Relaxed structures from a DFT study of an adatom of Mo on free-standing monolayer 2H-WS2

They can include metastable forms and reference structures, such as a clean host or a free molecule. Learned potentials proposed many of the starting structures, and made any amorphous part.

A slab (MoS72W36, charge +1, net moment 5 μB), relaxed in HSE06:
109
Lattice="18.9535 0 0 -9.4768 16.4142 0 0 0 19" pbc="T T F"
S 6.317 1.825 7.045
S 9.477 1.825 7.039
S 12.637 1.825 7.045
S 4.739 4.558 7.045
S 7.898 4.56 7.039
S 11.056 4.56 7.039
S 14.215 4.558 7.045
S -3.16 7.294 7.04
S 0 7.291 7.042
S 3.16 7.294 7.04
S 6.319 7.294 7.039
S 9.477 7.295 7.039
S 12.635 7.294 7.039
S -4.74 10.031 7.04
S -1.58 10.03 7.037
S 1.581 10.03 7.037
S 4.74 10.031 7.04
S 7.899 10.031 7.045
S 11.054 10.031 7.045
S -3.163 12.769 7.042
S 0 12.768 7.037
S 3.163 12.769 7.042
S -1.58 15.504 7.04
S 1.58 15.504 7.04
S 0 1.816 7.088
S 3.16 1.824 7.059
S 15.794 1.824 7.059
S -1.581 4.555 7.053
S 1.581 4.555 7.053
S -6.323 12.767 7.053
S 6.323 12.767 7.053
S 9.477 12.766 7.059
S -7.904 15.506 7.088
S -4.741 15.506 7.053
S 4.742 15.506 7.053
S 7.904 15.506 7.088
W 0 0 8.648
W 3.173 0.007 8.624
W 6.323 0.001 8.604
W 9.477 0.001 8.597
W 12.631 0.001 8.604
W 15.78 0.007 8.624
W 1.593 2.745 8.624
W 4.744 2.739 8.611
W 7.9 2.737 8.599
W 11.054 2.737 8.599
W 14.21 2.739 8.611
W 17.361 2.745 8.624
W -3.162 5.475 8.604
W 0 5.473 8.608
W 3.163 5.475 8.604
W 6.32 5.472 8.599
W 9.477 5.471 8.597
W 12.633 5.472 8.599
W -4.739 8.206 8.597
W -1.58 8.208 8.597
W 1.58 8.208 8.597
W 4.74 8.206 8.597
W 7.898 8.205 8.599
W 11.056 8.205 8.599
W -6.316 10.938 8.604
W -3.159 10.942 8.597
W 0 10.943 8.595
W 3.159 10.942 8.597
W 6.317 10.938 8.604
W 9.477 10.936 8.611
W -4.737 13.678 8.608
W -1.578 13.679 8.597
W 1.579 13.679 8.597
W 4.738 13.678 8.608
W 7.897 13.663 8.624
W 11.057 13.662 8.624
S 3.175 1.833 10.179
S 6.328 1.826 10.163
S 9.477 1.824 10.157
S 12.626 1.826 10.163
S 15.779 1.833 10.179
S 0 1.877 10.195
S -1.587 4.579 10.17
S 1.587 4.579 10.17
S 4.745 4.568 10.163
S 7.9 4.561 10.158
S 11.054 4.561 10.158
S 14.209 4.568 10.163
S -3.16 7.301 10.158
S 0 7.302 10.159
S 3.161 7.301 10.158
S 6.318 7.295 10.157
S 9.477 7.292 10.158
S 12.636 7.295 10.157
S -4.734 10.026 10.158
S -1.578 10.032 10.154
S 1.578 10.032 10.154
S 4.734 10.026 10.158
S 7.894 10.021 10.163
S 11.06 10.021 10.163
S 9.477 12.748 10.179
S -6.305 12.75 10.17
S -3.153 12.763 10.158
S 0 12.765 10.154
S 3.153 12.763 10.158
S 6.305 12.75 10.17
S -7.851 15.476 10.195
S -4.717 15.499 10.17
S -1.573 15.501 10.158
S 1.574 15.501 10.158
S 4.718 15.499 10.17
S 7.852 15.476 10.195
Mo 0.001 0 11.963

A slab (MoS72W36, charge +1, net moment 5 μB), relaxed in HSE06:
109
Lattice="18.9535 0 0 -9.4768 16.4142 0 0 0 19" pbc="T T F"
S 6.321 1.823 7.043
S 9.479 1.825 7.036
S 12.637 1.825 7.036
S 15.796 1.823 7.043
S -1.578 4.559 7.037
S 1.582 4.556 7.039
S 4.741 4.559 7.037
S 7.901 4.56 7.037
S 11.058 4.56 7.036
S 14.216 4.56 7.036
S -3.159 7.296 7.037
S 0.001 7.296 7.034
S 3.162 7.296 7.035
S 6.322 7.296 7.038
S 9.481 7.297 7.043
S 12.635 7.297 7.043
S -1.581 10.034 7.039
S 1.582 10.033 7.035
S 4.744 10.034 7.04
S 0.001 12.769 7.037
S 3.162 12.769 7.038
S -1.579 15.505 7.043
S 1.581 15.505 7.037
S 4.742 15.505 7.043
S 0 1.82 7.05
S 3.163 1.82 7.05
S -4.742 10.033 7.05
S 7.904 10.033 7.051
S 11.058 10.031 7.056
S -6.323 12.772 7.087
S -3.16 12.772 7.05
S 6.323 12.772 7.051
S 9.486 12.772 7.087
S -7.895 15.495 7.087
S -4.736 15.504 7.056
S 7.898 15.504 7.056
W 3.174 0.01 8.622
W 6.326 0.004 8.608
W 9.481 0.003 8.597
W 12.636 0.003 8.597
W 15.791 0.004 8.609
W 18.942 0.01 8.622
W -1.581 2.741 8.602
W 1.581 2.738 8.606
W 4.744 2.74 8.602
W 7.902 2.738 8.597
W 11.058 2.737 8.595
W 14.215 2.738 8.597
W -3.158 5.472 8.595
W 0.001 5.473 8.595
W 3.162 5.473 8.595
W 6.321 5.472 8.595
W 9.479 5.47 8.597
W 12.637 5.47 8.597
W -4.735 8.203 8.602
W -1.577 8.207 8.595
W 1.581 8.208 8.592
W 4.74 8.207 8.595
W 7.898 8.203 8.602
W 11.058 8.201 8.609
W -3.156 10.943 8.606
W 0.003 10.944 8.595
W 3.16 10.944 8.595
W 6.319 10.943 8.606
W 9.478 10.928 8.623
W 12.638 10.928 8.622
W -7.895 13.68 8.648
W -4.722 13.687 8.622
W -1.572 13.681 8.602
W 1.581 13.681 8.595
W 4.735 13.681 8.602
W 7.885 13.687 8.623
S -0.006 1.844 10.168
S 3.169 1.845 10.168
S 6.327 1.833 10.161
S 9.481 1.826 10.155
S 12.635 1.826 10.155
S 15.79 1.833 10.161
S -1.579 4.567 10.155
S 1.581 4.567 10.156
S 4.742 4.567 10.156
S 7.899 4.56 10.155
S 11.058 4.558 10.155
S 14.217 4.56 10.155
S -3.152 7.292 10.155
S 0.003 7.297 10.152
S 3.159 7.297 10.152
S 6.315 7.292 10.156
S 9.475 7.286 10.161
S 12.641 7.286 10.161
S -4.723 10.015 10.168
S -1.572 10.028 10.156
S 1.581 10.03 10.152
S 4.734 10.029 10.157
S 7.886 10.016 10.169
S 11.058 10.013 10.177
S -6.269 12.74 10.194
S 9.432 12.741 10.194
S -3.136 12.765 10.168
S 0.008 12.766 10.156
S 3.155 12.766 10.156
S 6.299 12.765 10.169
S -4.72 15.513 10.177
S -1.567 15.505 10.161
S 1.581 15.504 10.155
S 4.73 15.505 10.161
S 7.883 15.513 10.177
S -7.896 15.558 10.194
Mo -7.893 13.681 11.966

A slab (MoS72W36, net moment 4 μB), relaxed in HSE06:
109
Lattice="18.9535 0 0 -9.4768 16.4142 0 0 0 19" pbc="T T F"
S 6.326 1.827 7.239
S 9.489 1.829 7.24
S 1.576 4.553 7.249
S 4.741 4.563 7.237
S 7.908 4.566 7.242
S -0.004 7.291 7.245
S 3.159 7.295 7.239
S 6.323 7.3 7.246
S -1.586 10.029 7.249
S 1.581 10.029 7.239
S 0.005 12.765 7.237
S 3.168 12.766 7.246
S -1.572 15.505 7.239
S 1.592 15.505 7.242
S -0.003 1.802 7.281
S 3.16 1.825 7.254
S 12.647 1.826 7.253
S 15.803 1.812 7.275
S -1.581 4.552 7.259
S 11.065 4.566 7.253
S 14.218 4.56 7.26
S -3.165 7.295 7.259
S 9.489 7.307 7.269
S 12.631 7.306 7.275
S -4.758 10.036 7.282
S 4.749 10.036 7.255
S 7.914 10.047 7.296
S 11.042 10.047 7.319
S -6.328 12.769 7.325
S -3.157 12.765 7.254
S 6.342 12.77 7.296
S -7.898 15.49 7.324
S -4.732 15.504 7.257
S 4.757 15.504 7.268
S 7.906 15.479 7.319
S 9.508 12.783 7.405
W 3.19 0.021 8.827
W 6.333 0.007 8.804
W 9.486 0.003 8.796
W 12.639 0.001 8.811
W 15.795 -0.001 8.849
W -1.578 2.739 8.829
W 1.585 2.739 8.819
W 4.748 2.744 8.8
W 7.906 2.74 8.796
W 11.062 2.737 8.806
W 14.218 2.736 8.82
W -3.156 5.471 8.817
W 0.001 5.472 8.808
W 3.16 5.472 8.798
W 6.32 5.471 8.797
W 9.481 5.471 8.812
W 12.639 5.471 8.82
W -4.733 8.204 8.829
W -1.578 8.206 8.808
W 1.579 8.205 8.798
W 4.735 8.204 8.803
W 7.892 8.196 8.822
W 11.057 8.205 8.85
W -3.152 10.944 8.819
W 0.002 10.942 8.798
W 3.156 10.939 8.803
W 6.308 10.935 8.843
W -4.704 13.692 8.828
W -1.566 13.68 8.8
W 1.581 13.678 8.797
W 4.728 13.677 8.822
W 18.944 0.001 8.863
W 9.46 10.922 8.909
W 12.632 10.931 8.864
W -7.853 13.704 8.91
W 7.873 13.672 8.909
S 0.004 1.849 10.393
S 6.332 1.834 10.357
S 9.481 1.824 10.357
S 12.633 1.824 10.37
S 15.791 1.836 10.39
S 3.182 1.853 10.373
S -1.574 4.569 10.377
S 1.586 4.569 10.366
S 4.743 4.565 10.356
S 7.897 4.556 10.359
S 11.057 4.554 10.37
S 14.219 4.56 10.377
S -3.146 7.292 10.377
S 0.005 7.297 10.363
S 3.155 7.292 10.357
S 6.305 7.28 10.365
S 9.469 7.278 10.386
S 12.646 7.284 10.391
S -4.713 10.02 10.393
S -1.567 10.03 10.366
S 1.576 10.027 10.357
S 4.715 10.016 10.375
S 7.853 9.976 10.412
S 11.066 10.009 10.436
S -6.214 12.754 10.442
S -3.121 12.769 10.373
S 0.009 12.765 10.356
S 3.141 12.76 10.365
S 6.25 12.753 10.412
S -4.703 15.521 10.379
S -1.562 15.507 10.357
S 1.578 15.501 10.359
S 4.721 15.501 10.385
S 7.885 15.519 10.435
S -7.854 15.597 10.442
S 9.165 12.585 10.678
Mo 10.912 13.596 11.763

A slab (MoS72W36, net moment 6 μB), relaxed in HSE06:
109
Lattice="18.9535 0 0 -9.4768 16.4142 0 0 0 19" pbc="T T F"
S -0.002 1.818 6.889
S 3.16 1.818 6.889
S 6.318 1.823 6.884
S 9.476 1.824 6.882
S 12.635 1.824 6.882
S 15.794 1.823 6.884
S -1.58 4.558 6.883
S 1.579 4.556 6.884
S 4.738 4.558 6.883
S 7.897 4.559 6.882
S 11.056 4.559 6.882
S 14.215 4.559 6.882
S -3.161 7.295 6.883
S -0.001 7.295 6.882
S 3.159 7.295 6.882
S 6.319 7.296 6.883
S 9.477 7.295 6.884
S 12.634 7.295 6.884
S -4.744 10.032 6.889
S -1.583 10.032 6.884
S 1.579 10.031 6.882
S 4.741 10.032 6.884
S 7.902 10.032 6.889
S 11.056 10.032 6.891
S -6.322 12.769 6.895
S -3.164 12.77 6.889
S -0.002 12.767 6.883
S 3.16 12.767 6.883
S 6.322 12.77 6.889
S 9.48 12.769 6.895
S -7.898 15.497 6.895
S -4.74 15.501 6.891
S -1.58 15.503 6.884
S 1.579 15.502 6.882
S 4.738 15.503 6.884
S 7.898 15.501 6.891
W 6.321 0.002 8.444
W 9.477 0 8.441
W 12.634 0 8.441
W 15.79 0.002 8.444
W 1.579 2.733 8.445
W 4.74 2.736 8.443
W 7.898 2.736 8.441
W 11.056 2.735 8.44
W 14.214 2.736 8.441
W 17.371 2.736 8.443
W -3.16 5.471 8.441
W -0.001 5.471 8.441
W 3.159 5.471 8.441
W 6.318 5.471 8.441
W 9.476 5.47 8.441
W 12.635 5.47 8.441
W -1.58 8.207 8.441
W 1.579 8.207 8.44
W 4.738 8.207 8.441
W 7.898 8.205 8.443
W 11.056 8.202 8.444
W 14.214 8.205 8.443
W -3.161 10.944 8.445
W -0.001 10.943 8.441
W 3.159 10.943 8.441
W 6.319 10.943 8.445
W -1.579 13.68 8.443
W 1.579 13.678 8.441
W 4.737 13.68 8.443
W 9.479 10.942 8.451
W 12.633 10.942 8.451
W -7.898 13.678 8.456
W -4.74 13.68 8.451
W 7.898 13.68 8.451
W -6.317 16.412 8.451
W 9.475 16.412 8.451
S -0.003 1.828 10.005
S 3.161 1.828 10.005
S 6.321 1.826 10.001
S 9.477 1.824 9.998
S 12.634 1.824 9.998
S 15.79 1.826 10.001
S -1.58 4.561 10
S 1.579 4.56 9.999
S 4.738 4.561 10
S 7.897 4.559 9.999
S 11.056 4.558 9.998
S 14.214 4.559 9.999
S -3.158 7.294 10
S 0 7.295 9.998
S 3.158 7.295 9.998
S 6.316 7.294 10
S 9.476 7.291 10.001
S 12.635 7.291 10.001
S -4.736 10.026 10.005
S -1.579 10.03 9.999
S 1.579 10.03 9.998
S 4.737 10.03 9.999
S 7.894 10.026 10.005
S 11.056 10.022 10.01
S -6.313 12.763 10.029
S -3.154 12.766 10.005
S 0.001 12.766 10
S 3.157 12.766 10
S 6.312 12.766 10.005
S 9.471 12.763 10.029
S -7.898 15.508 10.029
S -4.731 15.506 10.01
S -1.576 15.504 10.001
S 1.579 15.502 9.999
S 4.734 15.504 10.001
S 7.889 15.506 10.01
Mo -7.898 13.678 12.118

A slab (MoS72W36, net moment 6 μB), relaxed in HSE06:
109
Lattice="18.9535 0 0 -9.4768 16.4142 0 0 0 19" pbc="T T F"
S 0 1.819 6.894
S 3.158 1.823 6.89
S 6.317 1.824 6.883
S 9.477 1.824 6.881
S 12.636 1.824 6.883
S 15.795 1.823 6.89
S -1.581 4.554 6.888
S 1.581 4.554 6.888
S 4.739 4.559 6.883
S 7.897 4.559 6.881
S 11.056 4.559 6.881
S 14.214 4.559 6.883
S -3.159 7.294 6.883
S 0 7.292 6.883
S 3.159 7.294 6.882
S 6.318 7.295 6.881
S 9.477 7.295 6.881
S 12.636 7.295 6.881
S -4.74 10.031 6.883
S -1.58 10.03 6.882
S 1.58 10.03 6.882
S 4.74 10.031 6.882
S 7.898 10.031 6.883
S 11.055 10.03 6.883
S -6.323 12.768 6.888
S -3.162 12.768 6.883
S 0 12.767 6.882
S 3.162 12.768 6.883
S 6.323 12.768 6.888
S 9.477 12.767 6.89
S -7.901 15.504 6.894
S -4.743 15.506 6.888
S -1.581 15.503 6.883
S 1.58 15.503 6.883
S 4.742 15.506 6.888
S 7.901 15.504 6.894
W 3.158 0.002 8.449
W 6.319 0.002 8.443
W 9.477 0 8.44
W 12.634 0.002 8.443
W 15.795 0.002 8.449
W 1.581 2.733 8.449
W 4.742 2.738 8.443
W 7.898 2.736 8.44
W 11.055 2.736 8.44
W 14.211 2.738 8.443
W 17.373 2.733 8.449
W 0 5.469 8.444
W 3.161 5.471 8.443
W 6.319 5.472 8.44
W 9.477 5.471 8.439
W 12.635 5.472 8.44
W 15.792 5.471 8.443
W -4.739 8.207 8.44
W -1.58 8.206 8.44
W 1.579 8.206 8.44
W 4.738 8.207 8.44
W 7.897 8.206 8.44
W 11.056 8.206 8.44
W -3.16 10.943 8.44
W 0 10.943 8.439
W 3.159 10.943 8.44
W 6.319 10.941 8.443
W 9.477 10.938 8.443
W 12.635 10.941 8.443
W -4.74 13.679 8.444
W -1.58 13.679 8.44
W 1.58 13.679 8.44
W 4.74 13.679 8.444
W 7.9 13.678 8.449
W 11.054 13.678 8.449
W 0 0 8.455
S 0 1.829 10.028
S 3.166 1.828 10.009
S 6.321 1.826 10.001
S 9.477 1.824 9.999
S 12.632 1.826 10.001
S 15.787 1.828 10.009
S -1.582 4.564 10.004
S 1.581 4.564 10.004
S 4.742 4.561 10.001
S 7.898 4.56 9.998
S 11.055 4.56 9.998
S 14.211 4.561 10.001
S -3.159 7.296 9.999
S 0 7.296 9.999
S 3.159 7.296 9.999
S 6.318 7.295 9.998
S 9.477 7.294 9.998
S 12.635 7.295 9.999
S -4.738 10.03 9.999
S -1.579 10.031 9.997
S 1.579 10.031 9.997
S 4.737 10.03 9.999
S 7.897 10.027 10.001
S 11.056 10.027 10.001
S -6.315 12.762 10.004
S -3.159 12.766 9.999
S 0 12.766 9.997
S 3.158 12.766 9.999
S 6.315 12.762 10.004
S 9.477 12.758 10.009
S -7.892 15.499 10.028
S -4.734 15.502 10.004
S -1.578 15.502 9.999
S 1.578 15.502 9.999
S 4.733 15.502 10.004
S 7.892 15.499 10.028
Mo 0.001 0 12.119

A slab (MoS72W36, charge -1, net moment 3 μB), relaxed in HSE06:
109
Lattice="18.9535 0 0 -9.4768 16.4142 0 0 0 19" pbc="T T F"
S 0.005 1.805 7.325
S 3.155 1.806 7.324
S 6.316 1.827 7.305
S 9.477 1.834 7.295
S 12.636 1.834 7.295
S 15.797 1.826 7.306
S 1.58 4.547 7.308
S -1.578 4.557 7.304
S 4.738 4.557 7.304
S 7.9 4.569 7.305
S 11.057 4.573 7.308
S 14.213 4.569 7.306
S -3.164 7.299 7.308
S -0.001 7.29 7.297
S 3.161 7.29 7.297
S 6.324 7.299 7.307
S 9.486 7.312 7.328
S 12.627 7.312 7.328
S -4.759 10.045 7.338
S -1.587 10.03 7.299
S 1.58 10.025 7.287
S 4.747 10.03 7.299
S 7.919 10.046 7.338
S -3.164 12.765 7.306
S 0.001 12.764 7.282
S 3.159 12.764 7.282
S 6.324 12.765 7.307
S -4.735 15.507 7.317
S -1.583 15.51 7.294
S 1.58 15.509 7.284
S 4.743 15.51 7.295
S 7.895 15.506 7.319
S 11.056 10.049 7.37
S -6.353 12.784 7.41
S 9.513 12.785 7.412
S -7.897 15.453 7.397
W 9.481 0.005 8.847
W 12.632 0.005 8.847
W 0.003 10.941 8.845
W 3.156 10.941 8.845
W -1.567 13.68 8.847
W 1.58 13.68 8.838
W 4.726 13.68 8.848
W 6.326 0.005 8.868
W 15.788 0.005 8.869
W -1.58 2.739 8.866
W 1.58 2.731 8.877
W 4.74 2.739 8.866
W 7.9 2.741 8.858
W 11.057 2.741 8.856
W 14.213 2.741 8.859
W -3.156 5.473 8.863
W 0.001 5.471 8.86
W 3.158 5.471 8.86
W 6.316 5.473 8.862
W 9.477 5.476 8.871
W 12.637 5.476 8.871
W -4.732 8.207 8.879
W -1.575 8.206 8.858
W 1.58 8.205 8.851
W 4.735 8.206 8.858
W 7.891 8.207 8.879
W 11.057 8.212 8.905
W -3.151 10.944 8.873
W 6.311 10.944 8.874
W 9.475 10.934 8.933
W 12.637 10.935 8.932
W -4.702 13.705 8.883
W 7.862 13.704 8.886
W -6.285 16.401 8.89
W 9.445 16.401 8.891
W 11.058 13.671 9.006
S -0.01 1.829 10.433
S 3.17 1.829 10.432
S 6.326 1.832 10.421
S 9.48 1.824 10.41
S 12.633 1.824 10.411
S 15.787 1.832 10.421
S -1.577 4.563 10.422
S 1.58 4.563 10.422
S 4.737 4.563 10.421
S 7.895 4.559 10.421
S 11.056 4.557 10.423
S 14.218 4.56 10.421
S -3.145 7.291 10.425
S 0.005 7.297 10.415
S 3.155 7.297 10.414
S 6.305 7.291 10.424
S 9.467 7.288 10.442
S 12.646 7.288 10.442
S -4.706 10.013 10.45
S -1.563 10.03 10.416
S 1.58 10.032 10.404
S 4.722 10.03 10.416
S -3.116 12.773 10.423
S 0.011 12.767 10.401
S 3.148 12.767 10.401
S 6.275 12.772 10.425
S -1.563 15.503 10.41
S 1.58 15.501 10.4
S 4.722 15.503 10.41
S 7.865 10.013 10.45
S 11.057 10.022 10.491
S -4.709 15.512 10.454
S 7.869 15.512 10.455
S -6.108 12.707 10.622
S 9.267 12.706 10.625
S -7.897 15.573 10.57
Mo 11.057 13.584 11.718

A slab (MoS72W36, charge -1, net moment 7 μB), relaxed in HSE06:
109
Lattice="18.9535 0 0 -9.4768 16.4142 0 0 0 19" pbc="T T F"
S 0.001 1.82 6.911
S 3.158 1.823 6.903
S 6.319 1.823 6.895
S 9.478 1.824 6.893
S 12.636 1.824 6.896
S 15.796 1.823 6.903
S -1.581 4.555 6.901
S 1.581 4.554 6.901
S 4.739 4.559 6.895
S 7.897 4.559 6.893
S 11.057 4.559 6.893
S 14.215 4.56 6.896
S -3.158 7.294 6.895
S 0 7.293 6.896
S 3.158 7.294 6.894
S 6.318 7.294 6.893
S 9.477 7.295 6.893
S 12.635 7.295 6.893
S -4.739 10.033 6.895
S -1.581 10.031 6.894
S 1.58 10.03 6.894
S 4.739 10.032 6.894
S 7.897 10.03 6.895
S 11.056 10.03 6.896
S -6.324 12.768 6.901
S -3.161 12.768 6.896
S 0.001 12.768 6.894
S 3.161 12.768 6.896
S 6.323 12.767 6.901
S 9.477 12.768 6.903
S -7.9 15.504 6.911
S -4.742 15.506 6.901
S -1.581 15.503 6.895
S 1.582 15.502 6.895
S 4.743 15.507 6.901
S 7.901 15.504 6.911
W 9.478 0 8.449
W 7.899 2.736 8.449
W 11.056 2.736 8.449
W 6.319 5.472 8.449
W 9.477 5.471 8.448
W 12.635 5.472 8.449
W -4.739 8.207 8.449
W -1.58 8.207 8.449
W 1.579 8.207 8.449
W 4.738 8.207 8.449
W 7.897 8.205 8.449
W 11.056 8.206 8.449
W -3.159 10.943 8.449
W 0 10.943 8.448
W 3.159 10.943 8.449
W -1.579 13.679 8.449
W 1.58 13.679 8.45
W 0 0 8.469
W 3.161 0.003 8.461
W 6.32 0.001 8.452
W 12.635 0.001 8.452
W 15.794 0.003 8.461
W 1.584 2.736 8.461
W 4.743 2.737 8.452
W 14.212 2.738 8.453
W 17.371 2.736 8.461
W -3.161 5.473 8.452
W 0 5.47 8.454
W 3.161 5.472 8.452
W -6.318 10.941 8.452
W 6.318 10.94 8.452
W 9.476 10.938 8.452
W -4.74 13.679 8.454
W 4.74 13.679 8.454
W 7.9 13.675 8.461
W 11.054 13.675 8.461
S 0.001 1.837 10.032
S 3.167 1.828 10.017
S 6.323 1.825 10.007
S 9.478 1.825 10.004
S 12.632 1.826 10.007
S 15.787 1.828 10.017
S -1.583 4.566 10.011
S 1.583 4.565 10.011
S 4.742 4.563 10.007
S 7.898 4.56 10.004
S 11.056 4.56 10.004
S 14.212 4.563 10.007
S -3.159 7.297 10.005
S 0 7.298 10.005
S 3.158 7.297 10.005
S 6.318 7.294 10.004
S 9.477 7.294 10.004
S 12.635 7.295 10.004
S -4.737 10.031 10.005
S -1.58 10.031 10.004
S 1.579 10.031 10.004
S 4.737 10.03 10.005
S 7.895 10.026 10.007
S 11.057 10.026 10.007
S -6.315 12.761 10.011
S -3.157 12.766 10.005
S 0.001 12.767 10.004
S 3.157 12.766 10.005
S 6.315 12.76 10.011
S 9.477 12.757 10.017
S -7.886 15.495 10.032
S -4.731 15.502 10.011
S -1.578 15.502 10.005
S 1.579 15.501 10.006
S 4.733 15.502 10.011
S 7.887 15.496 10.033
Mo 0.001 0.002 12.107

A slab (MoS72W36, charge -2, net moment 2 μB), relaxed in HSE06:
109
Lattice="18.9535 0 0 -9.4768 16.4142 0 0 0 19" pbc="T T F"
S 0.005 1.809 7.318
S 3.154 1.809 7.318
S 6.315 1.816 7.311
S 9.476 1.822 7.304
S 12.637 1.822 7.304
S 15.798 1.816 7.311
S -1.577 4.558 7.3
S 1.579 4.551 7.304
S 4.736 4.558 7.3
S 7.897 4.558 7.303
S 11.056 4.56 7.304
S 14.215 4.558 7.304
S -3.158 7.296 7.301
S 0 7.294 7.298
S 3.159 7.294 7.298
S 6.318 7.296 7.3
S 9.481 7.3 7.311
S 12.631 7.3 7.311
S -4.748 10.04 7.318
S -1.586 10.033 7.304
S 1.58 10.029 7.298
S 4.745 10.033 7.304
S 7.907 10.04 7.318
S 11.056 10.025 7.321
S -3.173 12.768 7.317
S -0.001 12.764 7.3
S 3.16 12.764 7.3
S 6.332 12.768 7.317
S -4.736 15.503 7.32
S -1.587 15.502 7.31
S 1.58 15.501 7.303
S 4.746 15.502 7.31
S 7.895 15.503 7.32
S -6.358 12.788 7.397
S 9.517 12.788 7.397
S -7.897 15.454 7.398
W -1.579 2.741 8.863
W 1.58 2.732 8.871
W 4.738 2.741 8.863
W 7.898 2.735 8.862
W 11.056 2.734 8.861
W 14.215 2.735 8.862
W -3.156 5.471 8.858
W 0.001 5.472 8.858
W 3.158 5.472 8.858
W 6.315 5.471 8.858
W 9.476 5.469 8.862
W 12.637 5.469 8.862
W -4.733 8.203 8.863
W -1.577 8.205 8.858
W 1.579 8.206 8.856
W 4.736 8.205 8.858
W 7.892 8.203 8.863
W 11.056 8.207 8.88
W -3.16 10.942 8.871
W 0.001 10.939 8.858
W 3.158 10.939 8.858
W 6.319 10.942 8.871
W 9.501 10.917 8.885
W 12.612 10.917 8.885
W -4.729 13.71 8.883
W -1.574 13.674 8.862
W 1.58 13.674 8.858
W 4.733 13.674 8.862
W 7.888 13.71 8.883
W -6.285 16.405 8.884
W -3.16 16.412 8.879
W 0.001 16.413 8.862
W 3.158 16.412 8.862
W 6.319 16.412 8.88
W 9.444 16.405 8.884
W -7.897 13.676 9.002
S -0.01 1.831 10.427
S 3.169 1.831 10.427
S 6.319 1.83 10.424
S 9.477 1.823 10.418
S 12.635 1.823 10.418
S 15.794 1.83 10.424
S -1.577 4.564 10.418
S 1.58 4.562 10.418
S 4.737 4.564 10.418
S 7.895 4.559 10.417
S 11.056 4.557 10.418
S 14.218 4.559 10.417
S -3.152 7.292 10.418
S 0.002 7.295 10.416
S 3.157 7.295 10.416
S 6.312 7.292 10.418
S 9.47 7.289 10.424
S 12.642 7.289 10.424
S -4.736 10.016 10.427
S -1.576 10.027 10.418
S 1.58 10.027 10.415
S 4.735 10.027 10.418
S 7.895 10.016 10.427
S -3.146 12.77 10.426
S 0.004 12.761 10.418
S 3.155 12.761 10.418
S 6.305 12.77 10.426
S -1.572 15.497 10.424
S 1.579 15.498 10.417
S 4.731 15.497 10.424
S 11.056 10.02 10.467
S -4.73 15.505 10.466
S 7.889 15.506 10.466
S -6.192 12.692 10.645
S 9.351 12.692 10.645
S -7.897 15.643 10.643
Mo -7.897 13.676 11.702

A slab (MoS72W36, charge -2), relaxed in HSE06:
109
Lattice="18.9535 0 0 -9.4768 16.4142 0 0 0 19" pbc="T T F"
S 0 2.139 7.552
S 3.18 1.768 7.842
S 6.318 1.838 7.8
S 9.477 1.847 7.785
S 12.636 1.838 7.8
S 15.774 1.768 7.842
S -1.61 4.617 7.796
S 1.61 4.617 7.796
S 4.751 4.574 7.825
S 7.905 4.596 7.829
S 11.049 4.596 7.829
S 14.203 4.574 7.825
S -3.176 7.31 7.83
S 0 7.31 7.805
S 3.176 7.31 7.83
S -1.586 10.018 7.815
S 1.586 10.018 7.815
S -3.159 12.74 7.83
S 0 12.74 7.787
S 3.159 12.74 7.83
S -1.571 15.487 7.772
S 1.571 15.487 7.772
S 6.344 7.332 7.876
S 9.477 7.35 7.901
S 12.61 7.332 7.876
S -4.757 10.028 7.883
S 4.758 10.028 7.883
S -6.306 12.741 7.943
S 6.307 12.741 7.943
S -4.73 15.471 7.874
S 4.73 15.471 7.874
S 7.938 10.096 7.983
S 11.016 10.096 7.983
S -7.799 15.381 7.976
S 7.799 15.381 7.976
S 9.477 12.88 8.181
W 0 0.261 9.043
W 9.477 0.001 9.326
W -1.571 2.773 9.311
W 1.571 2.773 9.311
W 6.371 0.002 9.351
W 12.583 0.002 9.351
W 4.744 2.74 9.371
W 7.902 2.747 9.357
W 11.052 2.747 9.357
W 14.21 2.74 9.371
W -3.168 5.488 9.379
W 0 5.491 9.353
W 3.168 5.488 9.379
W 6.323 5.48 9.398
W 9.477 5.486 9.408
W 12.631 5.48 9.398
W -4.727 8.197 9.42
W -1.575 8.202 9.378
W 1.576 8.202 9.378
W 4.727 8.197 9.42
W -3.131 10.924 9.402
W 0 10.928 9.364
W 3.132 10.924 9.401
W -4.669 13.635 9.45
W 4.669 13.635 9.45
W -1.556 13.666 9.35
W 1.556 13.666 9.35
W 7.897 8.223 9.477
W 11.057 8.223 9.477
W -6.274 10.925 9.503
W 6.275 10.925 9.503
W -6.244 16.376 9.488
W 6.245 16.376 9.488
W 9.477 10.986 9.6
W -7.675 13.614 9.705
W 7.675 13.614 9.705
S 0 1.79 10.833
S 6.336 1.828 10.913
S 9.477 1.818 10.899
S 12.618 1.828 10.913
S 3.147 1.863 10.927
S 15.807 1.863 10.927
S 7.898 4.546 10.944
S 11.056 4.546 10.944
S -1.573 4.56 10.906
S 1.574 4.56 10.906
S 4.737 4.554 10.938
S 14.217 4.554 10.938
S 0 7.285 10.932
S -1.551 10.013 10.943
S 1.551 10.013 10.943
S 0 12.757 10.914
Mo 9.477 15.402 10.872
S -1.538 15.5 10.899
S 1.538 15.5 10.899
S -3.135 7.283 10.955
S 3.136 7.283 10.955
S 6.298 7.275 10.988
S 9.477 7.276 11.009
S 12.656 7.275 10.988
S -4.665 9.986 10.999
S 4.666 9.986 10.998
S -3.063 12.744 10.962
S 3.063 12.744 10.962
S -4.571 15.505 10.961
S 4.572 15.505 10.961
S 7.862 10.011 11.084
S 11.092 10.011 11.084
S -6.09 12.646 11.137
S 6.091 12.646 11.137
S 9.477 12.824 11.197
S -7.26 15.286 11.448
S 7.261 15.286 11.448
